Relaxed crystal structures

NaLiBe2F6 (C2/c), relaxed in r2SCAN+rVV10:
{"group": "C2/c", "cell": {"a": 9.324, "b": 8.511, "c": 5.026, "beta": 105.72}, "sites": [["Li", "4e", 0, 0.9095, 0.25], ["Na", "4e", 0, 0.3018, 0.25], ["Be", "8f", 0.2875, 0.0927, 0.2286], ["F", "8f", 0.1192, 0.0863, 0.1426], ["F", "8f", 0.3575, 0.2506, 0.316], ["F", "8f", 0.3521, 0.021, 0.9919]]}

NaBeF3 (R-3c), relaxed in r2SCAN+rVV10:
{"group": "R-3c", "cell": {"a": 5.17, "c": 15.364}, "sites": [["Na", "6b", 0, 0, 0], ["Be", "6a", 0, 0, 0.25], ["F", "18e", 0.2849, 0, 0.25]]}

NaLiBe2F6 (I-42d), relaxed in r2SCAN+rVV10:
{"group": "I-42d", "cell": {"a": 4.708, "c": 22.206}, "sites": [["Li", "4a", 0, 0, 0], ["Na", "4b", 0, 0, 0.5], ["Be", "8c", 0, 0, 0.3366], ["F", "8d", 0.6335, 0.25, 0.125], ["F", "16e", 0.2797, 0.1454, 0.0466]]}

NaBeF3 (I-4), relaxed in r2SCAN+rVV10:
{"group": "I-4", "cell": {"a": 7.816, "c": 10.235}, "sites": [["Na", "8g", -0.0448, 0.2834, 0.3703], ["Be", "8g", 0.2184, 0.1092, -0.0331], ["F", "8g", -0.0311, 0.3043, 0.1543], ["F", "8g", 0.1868, -0.0387, 0.0682], ["F", "8g", 0.3361, 0.2473, 0.0205]]}

NaBeF3 (R3), relaxed in r2SCAN+rVV10:
{"group": "R3", "cell": {"a": 6.388, "c": 15.425}, "sites": [["Na", "9b", 0.3422, 0.3441, 0.157], ["Be", "9b", 0.2793, 0.028, -0.0108], ["F", "9b", 0.214, 0.2379, -0.0133], ["F", "9b", 0.3886, 0.0416, 0.0769], ["F", "9b", 0.4017, 0.0357, 0.9053]]}
